Relaxed surfaces of SrAl2O4 (P21)

Miller indices refer to the conventional cell with roughly a = 5.2 Å, b = 8.8 Å, c = 8.4 Å, beta = 93.4°. A slab's termination, or an adsorbate's site, needn't be the most stable one. Unless it was free, the lattice is the bulk crystal's, which may come from another functional.

A (110) slab (24 Al, 48 O and 12 Sr atoms), relaxed in r2SCAN with the first 28 atoms held:
84
Lattice="8.4448 0 0 0.3152 10.2058 0 0 0 27.685" pbc="T T F"
O 8.487 3.924 12.149
Al 1.697 3.33 12.194
O 1.77 1.575 12.304
Al 6.841 3.341 12.302
O 6.467 9.88 12.383
O 2.406 6.631 12.485
Al 7.064 8.233 12.535
Al 1.919 8.333 12.491
O 5.781 4.685 12.655
O 0.273 8.485 13.075
O 4.296 1.413 13.499
O 2.979 9.3 13.49
Al 2.639 0.835 13.65
O 6.978 2.139 13.591
Al 5.911 0.764 13.741
O 2.293 4.004 13.704
O 6.305 7.33 13.818
Al 2.534 5.722 13.988
Al 5.806 5.677 14.095
O 4.149 5.829 14.673
Sr 0.193 3.293 15.083
O 2.14 1.403 15.227
Sr 4.057 3.21 15.348
O 1.467 6.265 15.261
Sr 4.388 8.321 15.334
O 6.354 10.104 15.27
O 6.675 4.867 15.4
Sr 8.252 8.13 15.536
O 0.314 6.214 7.011
O 2.256 4.115 7.804
Al 1.739 5.701 7.764
O 6.281 2.336 7.928
Al 7.322 6.052 7.888
O 6.252 7.311 8.138
O 2.712 9.362 8.094
Al 1.892 0.709 8.444
Al 7.01 0.928 8.421
O 0.238 0.953 8.715
O 7.379 4.82 9.089
O 2.282 6.65 9.105
O 2.991 1.756 9.193
Al 3.06 3.513 9.209
Al 6.235 3.472 9.244
O 4.664 4.168 9.363
Al 2.799 8.302 9.447
O 6.585 9.935 9.377
Al 6.087 8.254 9.565
O 4.424 8.297 10.148
O 6.479 2.502 10.765
O 2.392 4.062 10.773
Sr 0.476 5.897 10.812
O 1.814 8.882 10.813
Sr 4.396 0.68 10.889
O 6.973 7.509 10.935
Sr 4.339 5.861 10.986
Sr 8.254 0.512 11.243
Al 1.385 0.71 16.624
O 8.147 1.272 16.677
O 1.784 9.171 16.719
Al 6.483 0.677 16.822
O 6.278 7.312 16.782
O 2.301 4.113 16.998
Al 6.715 5.628 16.951
Al 1.567 5.711 16.964
O 5.338 1.958 17.175
O 8.359 5.554 17.496
O 2.137 1.461 18.002
O 4.284 8.743 17.956
O 5.758 4.711 18.063
O 2.355 6.765 18.113
Al 2.517 8.518 18.214
O 6.834 9.758 18.196
Al 5.965 8.209 18.292
Al 2.287 3.142 18.493
Al 5.48 3.053 18.552
O 3.874 3.202 19.267
Sr 3.899 0.535 19.379
Sr 4.099 5.81 19.448
Sr 8.472 1.061 19.459
O 6.057 7.119 19.636
O 2.176 9.424 19.648
O 6.634 2.617 19.743
O 1.085 3.413 19.683
Sr 7.749 4.859 19.784

A (11-2) slab (32 Al, 64 O and 16 Sr atoms), relaxed in r2SCAN with the first 46 atoms held:
112
Lattice="10.2107 0 0 4.963 11.9462 0 0 0 27.8552" pbc="T T F"
O 9.054 6.936 11.844
O 9.814 1.213 11.971
O 8.305 4.127 11.988
Sr 8.26 9.565 12.005
O 3.98 7.39 12.081
Al 5.732 7.557 12.102
O 11.738 5.86 12.15
O 7.056 11.759 12.219
Sr 10.804 3.526 12.308
Al 3.267 5.793 12.315
Al 10.739 7.291 12.25
Sr 5.685 3.631 12.447
O 4.601 1.36 12.544
Al 8.149 5.712 12.731
O 6.424 6.049 12.681
Sr 13.083 9.584 12.706
O 7.261 0.2 12.991
Al 0.685 0.384 13.082
O 6.275 8.706 13.317
Al 5.593 0.292 13.509
O 9.773 10.67 13.714
O 3.82 4.963 13.751
O 10.841 7.957 13.868
O 4.787 11.088 13.987
O 1.284 1.655 14.137
O 8.658 5.487 14.388
Al 5.641 9.678 14.631
Al 10.538 9.457 14.734
O 6.442 3.779 14.988
O 5.693 0.97 15.132
Sr 5.648 6.408 15.148
O 12.166 10.002 15.114
O 11.579 4.233 15.224
Al 3.12 4.401 15.246
O 9.127 2.703 15.293
Al 8.128 4.134 15.394
O 4.444 8.602 15.362
Sr 8.192 0.369 15.452
Al 10.866 2.636 15.458
Sr 3.073 0.474 15.591
O 6.952 10.15 15.687
O 3.813 2.892 15.824
Sr 10.472 6.427 15.85
Al 5.537 2.555 15.874
O 9.612 8.989 16.134
Al 13.247 9.174 16.225
O 7.148 9.402 8.099
O 8.108 0.184 8.199
O 5.198 6.351 8.52
O 11.712 9.481 8.626
O 4.166 9.446 8.781
Sr 5.983 1.12 8.86
Sr 7.632 7.147 8.926
O 4.609 3.275 8.96
O 10.312 6.869 9.03
Al 13.042 10.569 8.966
O 2.115 4.788 9.061
Al 8.006 10.628 9.146
Sr 3.206 7.32 9.203
Sr 10.117 0.971 9.348
Al 5.355 4.849 9.267
Al 10.717 5.233 9.297
Al 5.792 9.521 9.258
O 7.03 4.647 9.59
Al 10.596 8.612 9.589
O 9.779 3.838 9.682
O 6.373 11.136 9.682
O 9.048 9.339 9.779
O 3.917 0.099 9.877
Al 3.162 3.657 9.886
Al 8.16 3.62 10.356
O 7.554 1.977 10.539
O 6.227 8.338 10.579
O 13.251 11.134 10.679
O 2.425 2.416 10.856
O 4.081 4.861 10.921
O 11.401 8.448 11.144
Al 3.246 0.897 11.387
Al 8.165 0.672 11.6
O 3.768 5.531 16.44
Al 7.925 9.073 16.692
O 1.125 1.8 16.938
O 7.366 7.401 16.85
O 8.656 4.785 17.06
O 12.377 7.85 17.068
O 13.816 10.435 17.29
O 5.833 2.295 17.55
O 11.185 11.235 17.566
Al 2.905 6.388 17.698
O 11.84 5.206 18.034
Al 7.972 6.226 17.989
O 3.699 0.61 18.191
O 8.66 0.98 18.18
Al 5.483 0.697 18.267
Sr 3.074 3.073 18.303
O 7.81 9.819 18.341
Al 10.29 1.505 18.364
Al 10.187 4.8 18.425
Sr 10.756 9.066 18.603
Al 12.652 11.456 18.638
O 9.557 6.452 18.715
Al 7.439 11.457 18.656
O 4.108 6.804 18.934
O 10.107 3.181 19.059
O 6.824 5.631 19.122
Sr 4.618 9.339 19.098
O 1.012 0.176 19.18
Sr 7.325 2.869 19.358
Al 5.15 5.494 19.357
O 6.491 0.689 19.674
O 12.742 10.024 19.672
O 4.649 3.967 19.776

A (102) slab (32 Al, 64 O and 16 Sr atoms), relaxed in r2SCAN with the first 42 atoms held:
112
Lattice="8.8085 0 0 0 13.7345 0 0 0 27.6587" pbc="T T F"
Sr 0.074 5.784 11.512
Al 1.57 8.687 11.737
O 6.397 6.459 11.787
Al 7.393 2.237 11.953
O 2.857 9.823 12.072
O 5.985 9.966 12.133
O 4.392 4.507 12.244
O 8.796 9.228 12.246
O 1.581 3.768 12.357
O 7.261 3.912 12.417
Al 2.989 11.498 12.536
O 1.993 7.275 12.702
Al 5.975 5.047 12.752
Sr 4.478 7.95 12.977
Sr 4.416 0.642 13.068
O 7.071 12.524 13.133
O 1.53 12.186 13.24
Al 3.053 4.087 13.286
O 7.883 1.398 13.419
Al 5.959 11.2 13.39
O 4.333 11.826 13.62
O 8.737 5.985 14.039
O 3.479 2.679 14.24
Al 1.555 6.611 14.269
O 5.934 5.625 14.419
Al 7.457 13.724 14.372
O 2.667 5.287 14.525
Sr 0.011 3.435 14.591
Sr 0.074 9.862 14.681
Al 1.57 12.764 14.907
O 6.397 10.536 14.957
Al 7.393 6.314 15.123
O 2.857 0.166 15.242
O 5.985 0.309 15.302
O 4.392 8.584 15.413
O 8.796 13.305 15.415
O 1.581 7.845 15.526
O 7.261 7.989 15.586
Al 2.989 1.841 15.705
Al 5.975 9.125 15.921
O 1.993 11.353 15.871
Sr 4.478 12.027 16.147
O 8.444 12.27 7.716
O 2.033 6.286 8.039
Sr 0.322 8.422 8.247
Sr 0.044 1.037 8.369
O 1.794 10.274 8.451
O 5.726 11.007 8.51
O 6.579 2.581 8.768
Al 0.844 11.627 8.791
Al 7.077 11.93 8.804
Al 1.509 4.795 8.886
Al 7.043 4.215 8.965
O 8.575 4.908 9.027
O 4.252 0.852 9.19
O 1.766 3.053 9.23
O 5.852 5.379 9.282
O 1.525 13.153 9.444
O 7.046 13.563 9.53
Al 5.892 1.098 9.638
Al 2.796 6.863 9.594
Sr 3.963 10.2 9.636
O 7.189 8.248 9.934
O 4.327 7.614 10.006
Al 3.043 0.039 10.15
Sr 4.169 3.499 10.074
O 8.212 11.025 10.053
Al 5.959 6.966 10.152
O 1.549 7.97 10.16
O 2.442 5.307 10.302
O 8.671 1.893 10.815
Al 1.452 2.589 11.005
Al 7.466 9.615 11.095
O 3.531 12.413 11.129
O 2.616 1.329 11.317
O 5.855 1.707 11.304
Sr 8.784 13.116 11.548
Sr 4.379 4.695 16.111
O 7.021 2.748 16.342
O 1.451 2.37 16.355
O 7.935 5.399 16.53
Al 3.062 8.196 16.563
Al 5.856 1.488 16.654
O 4.267 2.185 16.844
O 6.846 12.505 17.357
Al 7.448 4.039 17.509
O 5.953 9.842 17.499
Al 1.555 10.846 17.507
Sr 8.573 0.579 17.585
O 3.807 6.787 17.606
O 2.785 9.564 17.725
O 8.732 10.198 17.652
Al 1.487 2.98 18.02
Sr 8.367 7.611 18.023
O 2.641 4.249 18.129
Al 7.201 10.949 18.065
O 5.929 4.659 18.215
O 6.171 1.024 18.429
O 1.448 12.432 18.377
O 8.656 3.225 18.469
O 4.171 12.904 18.632
Al 2.638 13.597 18.694
Al 5.913 13.016 18.772
O 2.175 1.496 18.891
Al 2.673 5.882 18.855
Al 5.248 6.185 18.868
O 1.322 6.804 19.149
O 6.198 7.538 19.208
Sr 4.448 3.04 19.29
Sr 4.727 9.389 19.411
O 6.437 11.526 19.619
O 4.039 5.542 19.943

A (112) slab (32 Al, 64 O and 16 Sr atoms), relaxed in r2SCAN with the first 42 atoms held:
112
Lattice="10.2107 0 0 4.7263 12.592 0 0 0 27.3146" pbc="T T F"
O 6.942 11.191 11.541
O 8.305 1.768 11.612
O 6.442 4.782 11.798
Al 10.628 10.726 11.89
Sr 5.685 2.253 12.082
Sr 13.247 8.11 12.146
Sr 7.86 8.809 12.089
Al 5.314 10.84 12.106
Sr 10.804 2.12 12.195
Al 8.023 12.345 12.308
Al 8.205 0.185 12.377
O 14.599 12.264 12.497
O 3.813 5.666 12.638
O 9.127 5.146 12.856
Al 10.866 5.314 12.913
O 11.262 9.466 12.932
O 9.431 11.514 12.926
Al 5.537 5.734 12.972
O 6.047 7.4 13.107
O 2.436 0.724 13.499
O 11.418 6.793 13.664
O 5.617 10.057 13.65
O 7.422 0.474 13.932
O 11.495 4.048 13.964
Al 10.719 8.315 14.145
O 4.601 2.473 14.345
O 8.967 8.303 14.313
Al 5.516 8.478 14.404
O 9.814 1.909 14.523
O 5.693 5.078 14.595
O 3.83 8.092 14.78
Al 3.29 1.444 14.873
Al 8.187 1.558 15.088
Sr 3.073 5.563 15.065
Sr 10.635 11.419 15.128
Sr 5.248 12.119 15.071
Sr 8.192 5.43 15.177
Al 10.896 3.062 15.29
Al 5.593 3.494 15.359
O 7.261 2.982 15.479
O 11.411 8.975 15.62
O 6.515 8.455 15.838
O 7 6.162 8.321
O 11.954 8.999 8.313
O 10.444 12.138 8.34
O 3.952 1.887 8.4
O 9.4 7.816 8.567
O 4.314 8.501 8.64
Al 5.472 1.162 8.675
Sr 12.554 11.237 8.929
O 5.456 11.34 8.866
O 9.071 1.031 9.026
Sr 5.494 4.727 9.047
Al 7.774 7.424 9.136
Al 13.057 7.735 9.066
Al 0.421 0.386 9.221
Sr 8.242 11.164 9.172
O 6.536 2.288 9.43
Sr 10.315 5.636 9.351
Al 10.615 8.69 9.412
Al 5.354 9.577 9.441
O 7.014 9.004 9.544
O 3.353 6.027 9.626
O 1.504 1.507 9.902
Al 3.194 1.979 9.96
Al 8.224 2.308 9.953
O 8.733 3.976 10.156
O 11.716 7.64 10.338
O 9.917 9.949 10.463
O 8.331 6.74 10.737
O 3.705 3.438 10.766
O 3.975 0.704 10.931
O 4.522 9.779 10.996
Al 3.046 5.029 11.112
O 11.53 4.853 11.348
Al 8.124 5.131 11.418
O 11.931 11.765 11.358
O 3.933 0.124 15.884
O 2.111 2.239 15.894
Al 8.248 8.582 15.88
Al 13.069 8.777 16.121
O 10.137 4.164 16.388
O 8.81 0.465 16.474
O 9.037 7.239 16.748
O 8.504 10.122 16.739
O 13.847 10.224 16.718
O 4.674 4.136 16.756
Al 7.916 11.768 17.18
O 6.22 12.256 17.366
O 12.615 7.641 17.457
Al 13.176 11.625 17.546
O 7.105 5.454 17.598
O 11.439 11.251 17.763
O 6.089 1.502 17.942
Al 10.429 0.693 18.069
Al 10.673 4.128 18.063
Al 5.507 5.001 18.116
Sr 10.269 8.903 18.098
Sr 3.759 2.51 18.323
O 2.115 4.781 18.302
Al 2.945 6.257 18.276
Al 8.459 6.383 18.255
Sr 6.016 8.512 18.258
Al 10.397 12.532 18.251
O 10.579 2.37 18.472
O 4.609 6.472 18.533
Sr 7.701 3.055 18.652
O 8.784 12.187 18.653
O 9.492 5.11 18.889
O 14.036 12.268 18.907
O 8.104 7.864 19.098
O 5.519 3.825 19.349

A (001) slab (16 Al, 32 O and 8 Sr atoms), relaxed in r2SCAN+rVV10 with the first 26 atoms held:
56
Lattice="5.1544 0 0 0 8.7705 0 0 0 30.8678" pbc="T T F"
Al 3.556 5.798 12.071
Al 1.288 1.346 12.151
O 4.514 7.267 12.217
O 2.111 2.816 12.689
O 4.491 4.468 12.733
O 1.948 5.921 12.723
Al 3.857 2.842 12.911
O 1.576 0.016 13.246
Al 0.848 7.201 13.163
O 4.312 2.379 14.542
Sr 1.041 4.299 14.597
Sr 3.598 8.684 14.731
O 0.327 6.764 14.786
O 3.062 4.402 16.081
Al 3.791 2.816 16.164
Al 0.782 7.227 16.417
O 0.148 0.083 16.595
O 2.691 1.535 16.604
O 2.527 7.201 16.639
O 0.125 2.881 17.111
Al 3.35 5.731 17.177
Al 1.082 1.413 17.257
O 5.048 6.138 17.455
Sr 3.639 8.75 18.587
O 2.813 5.29 18.785
O 1.31 0.905 18.924
O 3.691 4.546 7.65
O 0.69 0.182 8.119
Al 4.207 3.033 8.14
O 3.208 1.71 8.392
Al 1.364 7.431 8.38
O 3.031 7.279 8.48
Al 3.861 5.796 8.814
Al 1.581 1.471 8.886
O 0.588 2.901 8.877
O 0.389 6.254 9.106
Sr 4.157 0.07 10.163
O 3.373 5.22 10.41
O 1.761 0.831 10.535
Sr 1.002 4.418 10.78
O 4.746 1.762 11.884
Sr 0.553 4.377 19.111
Al 3.127 5.774 20.447
O 4.187 1.547 20.463
O 4.139 7.218 20.526
Al 0.794 1.296 20.561
O 4.036 4.386 21.026
O 1.591 2.79 21.056
O 1.546 5.859 21.163
Al 3.331 2.809 21.39
Al 0.425 7.116 21.608
O 1.153 8.735 21.656
Sr 3.466 0.023 22.72
Sr 0.368 4.309 22.939
O 3.765 2.469 23.039
O 4.865 6.715 23.135

A (001) slab (16 Al, 32 O and 8 Sr atoms), relaxed in r2SCAN+rVV10 with the first 28 atoms held:
56
Lattice="5.1544 0 0 0 8.7705 0 0 0 32.3014" pbc="T T F"
Sr 3.598 8.684 12.027
O 0.327 6.764 12.082
O 3.062 4.402 13.377
Al 3.791 2.816 13.46
Al 0.782 7.227 13.713
O 0.148 0.083 13.891
O 2.691 1.535 13.901
O 2.527 7.201 13.935
O 0.125 2.881 14.407
Al 3.35 5.731 14.473
Al 1.082 1.413 14.553
O 5.048 6.138 14.751
Sr 3.639 8.75 15.883
O 2.813 5.29 16.081
O 1.31 0.905 16.22
Sr 0.485 4.365 16.418
O 4.229 1.753 17.551
Al 3.041 5.798 17.749
Al 0.773 1.346 17.828
O 3.999 7.267 17.894
O 1.596 2.816 18.366
O 3.976 4.468 18.41
O 1.432 5.921 18.401
Al 3.341 2.842 18.589
Al 0.332 7.201 18.841
O 1.061 0.016 18.924
O 3.797 2.379 20.219
Sr 0.525 4.299 20.275
O 3.407 4.905 7.993
Sr 0.704 4.352 8.195
O 4.735 2.27 9.186
Al 3.33 5.91 9.406
O 1.609 6.051 9.788
O 4.142 7.429 9.77
Al 3.643 3.145 10.234
Al 0.662 1.724 10.426
O 1.944 2.894 10.431
Al 0.593 7.3 10.421
O 4.151 4.763 10.524
O 1.212 0.147 10.76
O 4.483 2.332 11.763
Sr 0.949 4.517 12.022
Sr 3.174 0.132 20.28
O 4.795 6.717 20.538
O 2.911 4.533 21.541
O 5.127 0.378 21.777
Al 3.53 2.915 21.881
Al 3.461 6.109 21.876
O 2.179 7.279 21.87
Al 0.48 7.53 22.067
O 2.514 1.665 22.514
O 5.135 3.043 22.531
Al 0.793 1.525 22.895
O 4.543 6.655 23.116
Sr 3.42 8.738 24.107
O 0.716 0.52 24.308

A (10-2) slab (32 Al, 64 O and 16 Sr atoms), relaxed in r2SCAN+rVV10 with the first 44 atoms held:
112
Lattice="8.7705 0 0 0 12.8901 0 0 0 28.232" pbc="T T F"
Sr 4.471 1.586 11.659
O 4.369 11.975 11.846
Al 2.973 5.233 11.863
O 7.866 7.542 11.899
O 4.302 4.093 11.968
O 2.632 9.573 12.094
Al 5.955 11.367 12.257
O 1.504 4.411 12.375
O 5.889 9.621 12.506
Al 1.569 2.665 12.623
O 7.018 4.459 12.786
O 8.687 9.94 12.912
O 8.754 2.057 13.034
O 3.481 6.49 12.982
Al 7.358 8.799 13.018
Sr 0.086 12.446 13.221
Al 1.543 9.573 13.461
O 2.85 2.115 13.673
Al 7.425 2.988 13.679
Sr 0.02 5.992 13.669
O 5.954 2.013 13.806
O 6.392 12.027 13.829
O 1.569 8.103 14.426
O 2.007 10.98 14.403
Sr 4.405 4.124 14.563
Al 3.04 7.128 14.553
O 7.235 8.001 14.559
Al 5.929 0.543 14.771
Sr 4.471 10.56 15.011
Al 2.973 1.317 15.214
O 4.369 8.059 15.198
O 4.302 0.177 15.32
O 7.866 3.626 15.25
O 2.632 5.657 15.446
Al 5.955 7.451 15.609
O 1.504 0.495 15.726
O 5.889 5.705 15.857
Al 1.569 11.639 15.975
O 7.018 0.543 16.138
O 3.481 2.574 16.333
O 8.687 6.023 16.264
Al 7.358 4.883 16.369
O 8.754 11.031 16.386
Sr 0.086 8.53 16.573
O 4.427 9.813 7.452
O 6.262 3.675 7.827
Sr 4.36 12.379 7.763
O 3.065 7.281 8.073
O 1.854 3.826 8.41
Sr 4.183 5.126 8.357
Al 3.171 9.004 8.386
O 2.588 0.793 8.689
O 6.577 11.205 8.671
Al 5.621 9.788 8.814
Sr 8.365 4.17 8.931
O 5.76 0.818 9.109
Al 5.808 2.576 9.053
Al 2.569 2.513 9.209
O 1.613 8.933 9.198
O 8.613 0.408 9.255
Al 1.708 7.101 9.292
O 0.026 6.574 9.375
O 4.179 2.959 9.519
O 6.532 8.506 9.563
Al 7.069 12.652 9.569
O 4.076 9.96 9.845
Al 1.399 0.392 9.931
Al 7.354 7.077 10.258
Sr 8.664 10.049 10.337
O 6.072 5.866 10.384
O 2.744 6.215 10.424
O 6.632 3.024 10.542
O 1.716 11.81 10.803
O 1.902 1.902 10.912
Al 3.181 10.898 11.146
O 7.201 11.989 11.214
Al 5.984 4.411 11.402
Sr 4.461 7.936 11.375
Al 1.599 5.705 16.83
Sr 0.075 2.18 16.857
O 2.816 11.017 17.018
Al 7.567 12.108 17.086
O 6.288 8.214 17.32
O 6.101 11.196 17.429
O 2.246 7.092 17.69
O 7.129 3.901 17.808
O 1.687 4.251 17.848
Sr 4.278 0.067 17.895
Al 2.969 3.039 17.974
Al 5.784 9.724 18.301
O 8.461 0.156 18.387
O 2.147 1.61 18.669
O 8.565 7.157 18.713
Al 2.684 10.355 18.663
Al 6.094 3.015 18.94
O 4.412 3.542 18.857
O 5.999 1.183 19.034
Al 6.954 7.603 19.023
O 4.228 9.708 18.977
O 1.374 9.298 19.123
Al 1.423 7.54 19.179
Sr 3.979 5.946 19.301
Al 1.236 0.328 19.418
O 6.973 9.323 19.543
O 2.192 11.801 19.561
Al 7.556 1.112 19.846
O 6.24 6.29 19.822
Sr 8.568 4.99 19.874
O 7.451 2.835 20.158
O 1.877 6.441 20.405
Sr 8.745 10.628 20.469
O 0.042 0.303 20.78

A (001) slab (16 Al, 32 O and 8 Sr atoms), relaxed in r2SCAN+rVV10 with the first 27 atoms held:
56
Lattice="5.1544 0 0 0 8.7705 0 0 0 31.0306" pbc="T T F"
O 4.312 2.379 12.036
Sr 1.041 4.299 12.092
Sr 3.598 8.684 12.225
O 0.327 6.764 12.281
O 3.062 4.402 13.576
Al 3.791 2.816 13.659
Al 0.782 7.227 13.911
O 0.148 0.083 14.09
O 2.691 1.535 14.099
O 2.527 7.201 14.134
O 0.125 2.881 14.605
Al 3.35 5.731 14.671
Al 1.082 1.413 14.751
O 5.048 6.138 14.949
Sr 3.639 8.75 16.081
O 2.813 5.29 16.28
O 1.31 0.905 16.418
Sr 0.485 4.365 16.617
O 4.229 1.753 17.749
Al 3.041 5.798 17.947
Al 0.773 1.346 18.027
O 3.999 7.267 18.093
O 1.596 2.816 18.565
O 3.976 4.468 18.609
O 1.432 5.921 18.599
Al 3.341 2.842 18.787
Al 0.332 7.201 19.039
O 3.313 5.493 7.852
Sr 3.989 8.675 7.877
O 1.759 0.644 7.963
Sr 1.149 4.424 8.346
O 4.75 1.715 9.345
Al 1.314 1.262 9.519
Al 3.589 5.808 9.526
O 4.548 7.274 9.764
O 2.134 2.784 10.048
O 4.524 4.448 10.181
O 1.982 5.906 10.261
Al 3.875 2.82 10.378
Al 0.893 7.217 10.685
O 1.607 0.036 10.762
O 1.032 0.021 19.153
O 3.931 2.355 20.352
Sr 3.222 0.048 20.521
Sr 0.623 4.288 20.471
O 4.781 6.728 20.674
O 2.814 4.451 21.637
O 2.192 7.141 21.922
Al 3.469 2.886 21.977
Al 3.45 5.982 22.069
Al 0.511 7.249 22.252
O 5.111 0.11 22.389
O 2.393 1.63 22.454
Al 0.738 1.558 22.717
O 5.024 2.997 22.727
O 4.761 6.107 23.153

A (001) slab (24 Al, 48 O and 12 Sr atoms), relaxed in r2SCAN+rVV10 with the first 35 atoms held:
84
Lattice="5.1544 0 0 0 8.7705 0 0 0 39.2492" pbc="T T F"
O 4.312 2.379 14.542
Sr 1.041 4.299 14.597
Sr 3.598 8.684 14.731
O 0.327 6.764 14.786
O 3.062 4.402 16.081
Al 3.791 2.816 16.164
Al 0.782 7.227 16.417
O 0.148 0.083 16.595
O 2.691 1.535 16.604
O 2.527 7.201 16.639
O 0.125 2.881 17.111
Al 3.35 5.731 17.177
Al 1.082 1.413 17.257
O 5.048 6.138 17.455
Sr 3.639 8.75 18.587
O 2.813 5.29 18.785
O 1.31 0.905 18.924
Sr 0.485 4.365 19.122
O 4.229 1.753 20.255
Al 0.773 1.346 20.532
Al 3.041 5.798 20.453
O 3.999 7.267 20.598
O 1.596 2.816 21.07
O 3.976 4.468 21.114
O 1.432 5.921 21.105
Al 3.341 2.842 21.293
Al 0.332 7.201 21.545
O 1.061 0.016 21.628
O 3.797 2.379 22.923
Sr 0.525 4.299 22.979
Sr 3.083 8.684 23.112
O 4.965 6.764 23.168
Al 3.276 2.816 24.546
O 2.547 4.402 24.463
Al 0.267 7.227 24.798
O 3.691 4.534 7.65
O 0.694 0.168 8.1
Al 4.204 3.024 8.151
O 3.204 1.701 8.407
Al 1.372 7.421 8.381
O 3.039 7.265 8.492
Al 3.873 5.782 8.815
Al 1.574 1.453 8.886
O 0.584 2.884 8.888
O 0.401 6.236 9.097
Sr 4.157 0.066 10.157
O 3.404 5.189 10.414
O 1.738 0.783 10.527
Sr 1.012 4.413 10.785
O 4.742 1.769 11.88
Al 1.276 1.327 12.138
Al 3.577 5.798 12.065
O 4.531 7.267 12.188
O 2.114 2.808 12.644
O 1.96 5.941 12.699
O 4.493 4.481 12.775
Al 3.854 2.85 12.914
Al 0.849 7.211 13.16
O 1.568 0.028 13.269
O 4.782 0.08 24.979
O 2.171 1.544 25.015
O 2.018 7.209 25
O 4.752 2.876 25.51
Al 2.846 5.74 25.543
Al 0.556 1.407 25.656
O 4.546 6.122 25.818
Sr 3.123 8.723 26.98
O 2.299 5.35 27.154
O 0.727 0.894 27.33
Sr 0.049 4.386 27.49
Al 2.612 5.78 28.83
O 3.633 1.519 28.887
O 3.63 7.217 28.92
Al 0.245 1.293 28.969
O 1.047 2.793 29.443
O 3.506 4.374 29.389
O 1.032 5.862 29.552
Al 2.787 2.809 29.782
Al 5.064 7.115 30.008
O 0.625 8.74 30.069
Sr 2.945 0.028 31.109
Sr 4.987 4.305 31.324
O 3.216 2.488 31.435
O 4.342 6.704 31.526
